Relaxed structures: Pn-3m Ag2O(100) on P4/nmm BaZrN2(001)

4 cells of Ag2O(100) on 5 of BaZrN2(001), with [001] along [120]; the film is strained by −1.6% and −1.6% in the plane and +3.1% along its normal. The learned potential PET-MAD placed the film on the substrate, for up to three pairs of terminations. DFT then relaxed up to 6 Å on each side of the interface, with the rest of the substrate held and the rest of the film rigid, and the same atoms of each slab alone.

The interface (80 Ag, 30 Ba, 60 N, 40 O and 30 Zr atoms), relaxed in r2SCAN+rVV10:
240
Lattice="4.1627 8.3253 0 -8.3253 4.1627 0 0 0 60.48" pbc="T T F"
Ba -4.155 2.078 6.608
Ba 0.007 2.078 6.608
Ba -4.155 6.241 6.608
Ba 0.008 6.241 6.608
Ba -4.155 10.404 6.608
N -6.248 4.157 6.956
N -2.086 4.157 6.956
N 2.077 4.157 6.956
N -2.085 8.32 6.956
N 2.077 8.32 6.956
Zr -6.243 4.161 8.932
Zr -2.081 4.161 8.932
Zr -6.243 8.323 8.932
Zr -2.081 8.323 8.932
Zr 2.082 8.323 8.932
N -2.082 2.079 9.669
N -4.16 4.159 9.666
N 0.002 4.159 9.666
N -6.244 6.242 9.669
N -2.082 6.242 9.669
N 2.081 6.242 9.669
N -4.16 8.322 9.666
N 0.002 8.322 9.666
N -2.082 10.404 9.669
N -4.16 12.485 9.666
Zr -4.163 2.081 10.389
Zr 0 2.081 10.389
Zr -4.163 6.244 10.389
Zr 0 6.244 10.389
Zr -4.163 10.406 10.389
N -4.163 2.081 12.379
N 0 2.081 12.379
N -4.163 6.244 12.379
N 0 6.244 12.379
N -4.163 10.407 12.379
Ba -6.244 4.163 12.562
Ba -2.081 4.163 12.562
Ba 2.081 4.163 12.562
Ba -2.081 8.325 12.562
Ba 2.081 8.325 12.562
Ba -4.163 2.081 15.107
Ba 0 2.081 15.107
Ba -4.163 6.244 15.107
Ba 0 6.244 15.107
Ba -4.163 10.407 15.107
N -6.244 4.163 15.289
N -2.081 4.163 15.289
N 2.081 4.163 15.289
N -2.081 8.325 15.289
N 2.081 8.325 15.289
Zr -6.244 4.163 17.281
Zr -2.081 4.163 17.281
Zr 2.081 4.163 17.281
Zr -2.081 8.325 17.281
Zr 2.081 8.325 17.281
N 0 0 18.015
N -2.081 2.081 18.015
N -4.163 4.163 18.015
N 0 4.163 18.015
N -6.244 6.244 18.015
N -2.081 6.244 18.015
N 2.081 6.244 18.015
N -4.163 8.325 18.015
N 0 8.325 18.015
N -2.081 10.407 18.015
Zr -4.163 2.081 18.749
Zr 0 2.081 18.749
Zr -4.163 6.244 18.749
Zr 0 6.244 18.749
Zr -4.163 10.407 18.749
N -4.163 2.081 20.74
N 0 2.081 20.74
N -4.163 6.244 20.74
N 0 6.244 20.74
N -4.163 10.407 20.74
Ba -6.244 4.163 20.923
Ba -2.081 4.163 20.923
Ba 2.081 4.163 20.923
Ba -2.081 8.325 20.923
Ba 2.081 8.325 20.923
Ba -4.163 2.081 23.468
Ba 0 2.081 23.468
Ba -4.163 6.244 23.468
Ba 0 6.244 23.468
Ba -4.163 10.407 23.468
N -6.244 4.163 23.651
N -2.081 4.163 23.651
N 2.081 4.163 23.651
N -2.081 8.325 23.651
N 2.081 8.325 23.651
Zr -6.227 4.153 25.64
Zr -2.063 4.154 25.647
Zr -6.227 8.306 25.646
Zr -2.075 8.326 25.64
Zr 2.104 8.335 25.634
N 2.115 6.241 26.291
N 0.016 8.351 26.317
N -2.061 2.081 26.392
N 0.02 4.144 26.381
N -8.3 4.155 26.352
N -4.143 4.151 26.37
N -6.21 6.222 26.379
N -2.075 6.24 26.351
N -4.147 8.304 26.372
N -2.067 10.404 26.378
Zr 0.041 6.271 27.036
Zr -4.141 2.081 27.121
Zr 0.039 2.058 27.112
Zr -4.127 6.217 27.141
Zr -4.161 10.382 27.089
N 0.033 6.36 28.984
N 0.085 2.052 29.083
N -3.995 6.14 29.124
N -4.201 10.396 29.054
N -0.067 10.37 29.109
Ba -6.258 4.059 29.367
Ba -1.725 4.253 29.427
Ba -1.948 8.176 29.49
Ba 2.042 8.291 29.512
Ba 1.992 4.252 29.622
Ag -4.012 10.252 31.144
Ag 0.264 1.874 31.217
Ag -3.906 2.399 31.198
Ag -4.113 5.868 31.243
O -0.275 4.381 31.604
O -4.889 8.116 31.75
O -6.988 3.927 31.909
O 1.713 8.987 31.902
Ag -1.898 4.359 32.842
Ag 0.9 5.521 32.927
Ag -5.303 4.05 33.033
Ag -3.322 8.207 33.043
Ag -6.119 7.092 33.102
Ag 0.123 8.591 33.084
Ag -1.259 1.477 33.403
Ag -4.045 11.432 33.502
O -3.549 4.271 34.104
O 2.47 6.287 34.148
O 0.585 2.169 34.205
O -1.616 8.366 34.16
Ag -3.936 5.879 35.349
Ag -2.995 2.769 35.423
Ag 0.176 3.754 35.425
Ag -0.957 6.865 35.402
Ag -5.126 8.987 35.412
Ag -1.92 10.016 35.366
Ag -7.06 4.907 35.498
Ag 2.084 7.823 35.47
O -2.293 1.217 36.604
O -6.456 3.298 36.604
O -0.212 5.38 36.604
O -4.374 7.461 36.604
Ag -0.732 1.737 37.823
Ag -4.895 3.819 37.823
Ag -1.773 4.859 37.823
Ag 1.349 5.9 37.823
Ag -5.936 6.941 37.823
Ag -2.814 7.981 37.823
Ag 0.308 9.022 37.823
Ag -3.854 11.103 37.823
O 0.829 2.258 39.042
O -3.334 4.339 39.042
O 2.91 6.42 39.042
O -1.252 8.502 39.042
Ag -2.813 2.778 40.261
Ag 0.309 3.819 40.261
Ag -6.976 4.859 40.261
Ag -3.854 5.9 40.261
Ag -0.732 6.941 40.261
Ag 2.39 7.981 40.261
Ag -4.895 9.022 40.261
Ag -1.773 10.063 40.261
O -2.293 1.217 41.479
O -6.456 3.298 41.479
O -0.212 5.38 41.479
O -4.374 7.461 41.479
Ag -0.732 1.737 42.698
Ag -4.895 3.819 42.698
Ag -1.773 4.859 42.698
Ag 1.349 5.9 42.698
Ag -5.936 6.941 42.698
Ag -2.814 7.981 42.698
Ag 0.308 9.022 42.698
Ag -3.854 11.103 42.698
O 0.829 2.258 43.917
O -3.334 4.339 43.917
O 2.91 6.42 43.917
O -1.252 8.502 43.917
Ag -2.813 2.778 45.136
Ag 0.309 3.819 45.136
Ag -6.976 4.859 45.136
Ag -3.854 5.9 45.136
Ag -0.732 6.941 45.136
Ag 2.39 7.981 45.136
Ag -4.895 9.022 45.136
Ag -1.773 10.063 45.136
O -2.293 1.217 46.355
O -6.456 3.298 46.355
O -0.212 5.38 46.355
O -4.374 7.461 46.355
Ag -0.732 1.737 47.574
Ag -4.895 3.819 47.574
Ag -1.773 4.859 47.574
Ag 1.349 5.9 47.574
Ag -5.936 6.941 47.574
Ag -2.814 7.981 47.574
Ag 0.308 9.022 47.574
Ag -3.854 11.103 47.574
O 0.829 2.258 48.793
O -3.334 4.339 48.793
O 2.91 6.42 48.793
O -1.252 8.502 48.793
Ag -2.817 2.754 49.997
Ag 0.3 3.821 50.029
Ag -6.98 4.836 49.997
Ag -3.863 5.903 50.029
Ag -0.736 6.917 49.997
Ag 2.381 7.984 50.029
Ag -4.899 8.998 49.997
Ag -1.782 10.065 50.029
O -2.309 1.217 51.267
O -6.472 3.298 51.267
O -0.228 5.379 51.267
O -4.391 7.461 51.267
Ag -0.727 1.967 52.396
Ag -4.889 4.048 52.396
Ag -1.947 5.02 52.392
Ag 1.355 6.13 52.396
Ag -6.109 7.101 52.392
Ag -2.808 8.211 52.396
Ag 0.135 9.183 52.392
Ag -4.028 11.264 52.392
O 0.662 2.708 53.694
O -3.5 4.79 53.694
O 2.744 6.871 53.694
O -1.419 8.952 53.694
Ag -2.831 2.746 53.959
Ag -6.994 4.827 53.959
Ag -0.75 6.908 53.959
Ag -4.913 8.99 53.959

The strained slab of Pn-3m Ag2O(100) alone (80 Ag and 40 O atoms), relaxed in r2SCAN+rVV10:
120
Lattice="4.1627 8.3253 0 -8.3253 4.1627 0 0 0 35.84" pbc="T T F"
O -6.445 5.343 6.57
O 2.439 7.647 6.558
Ag 0.081 0.234 6.677
Ag -4.859 10.006 6.876
Ag 0.821 2.962 6.969
Ag -3.021 6.204 7.127
O -3.816 8.219 7.242
O -0.166 4.757 7.344
Ag -5.193 4.602 8.033
Ag 1.209 8.353 8.065
Ag -1.766 4.315 8.445
Ag -2.161 8.589 8.392
Ag -5.26 7.421 8.645
Ag 1.272 5.562 8.651
Ag -0.775 1.595 8.934
Ag -3.19 11.272 8.852
O -3.596 4.148 9.401
O 3.075 6.41 9.542
O -0.395 8.733 9.454
O -7.013 6.504 9.567
Ag -2.813 2.698 10.665
Ag -3.779 5.797 10.71
Ag -0.385 7.03 10.703
Ag -1.366 10.1 10.731
Ag -6.698 4.933 10.807
Ag 2.541 7.911 10.799
Ag 0.547 3.732 10.857
Ag -4.724 9.132 10.887
O -2.21 1.18 11.941
O -6.372 3.261 11.941
O -0.129 5.343 11.941
O -4.291 7.424 11.941
Ag -0.649 1.701 13.16
Ag -4.811 3.782 13.16
Ag -1.689 4.823 13.16
Ag 1.433 5.863 13.16
Ag -5.852 6.904 13.16
Ag -2.73 7.945 13.16
Ag 0.392 8.985 13.16
Ag -3.771 11.066 13.16
O 0.912 2.221 14.379
O -3.251 4.302 14.379
O 2.994 6.384 14.379
O -1.169 8.465 14.379
Ag -2.73 2.741 15.598
Ag 0.392 3.782 15.598
Ag -6.893 4.822 15.598
Ag -3.771 5.863 15.598
Ag -0.649 6.904 15.598
Ag 2.473 7.945 15.598
Ag -4.811 8.985 15.598
Ag -1.69 10.026 15.598
O -2.21 1.18 16.817
O -6.372 3.261 16.817
O -0.129 5.343 16.817
O -4.291 7.424 16.817
Ag -0.649 1.701 18.036
Ag -4.811 3.782 18.036
Ag -1.689 4.823 18.036
Ag 1.433 5.863 18.036
Ag -5.852 6.904 18.036
Ag -2.73 7.945 18.036
Ag 0.392 8.985 18.036
Ag -3.771 11.066 18.036
O 0.912 2.221 19.255
O -3.251 4.302 19.255
O 2.994 6.384 19.255
O -1.169 8.465 19.255
Ag -2.73 2.741 20.473
Ag 0.392 3.782 20.473
Ag -6.893 4.822 20.473
Ag -3.771 5.863 20.473
Ag -0.649 6.904 20.473
Ag 2.473 7.945 20.473
Ag -4.811 8.985 20.473
Ag -1.69 10.026 20.473
O -2.21 1.18 21.692
O -6.372 3.261 21.692
O -0.129 5.343 21.692
O -4.291 7.424 21.692
Ag -0.649 1.701 22.911
Ag -4.811 3.782 22.911
Ag -1.689 4.823 22.911
Ag 1.433 5.863 22.911
Ag -5.852 6.904 22.911
Ag -2.73 7.945 22.911
Ag 0.392 8.985 22.911
Ag -3.771 11.066 22.911
O 0.912 2.221 24.13
O -3.251 4.302 24.13
O 2.994 6.384 24.13
O -1.169 8.465 24.13
Ag -2.734 2.718 25.335
Ag -6.897 4.799 25.335
Ag -0.653 6.88 25.335
Ag -4.816 8.961 25.335
Ag 0.383 3.784 25.367
Ag -3.78 5.866 25.367
Ag 2.464 7.947 25.367
Ag -1.699 10.028 25.367
O -2.226 1.18 26.605
O -6.389 3.261 26.605
O -0.145 5.343 26.605
O -4.307 7.424 26.605
Ag -0.643 1.93 27.733
Ag -4.806 4.011 27.733
Ag -1.863 4.983 27.729
Ag 1.438 6.093 27.733
Ag -6.026 7.064 27.729
Ag -2.725 8.174 27.733
Ag 0.218 9.146 27.729
Ag -3.945 11.227 27.729
O 0.746 2.672 29.032
O -3.417 4.753 29.032
O 2.827 6.834 29.032
O -1.336 8.916 29.032
Ag -2.748 2.709 29.296
Ag -6.911 4.79 29.296
Ag -0.667 6.872 29.296
Ag -4.829 8.953 29.296
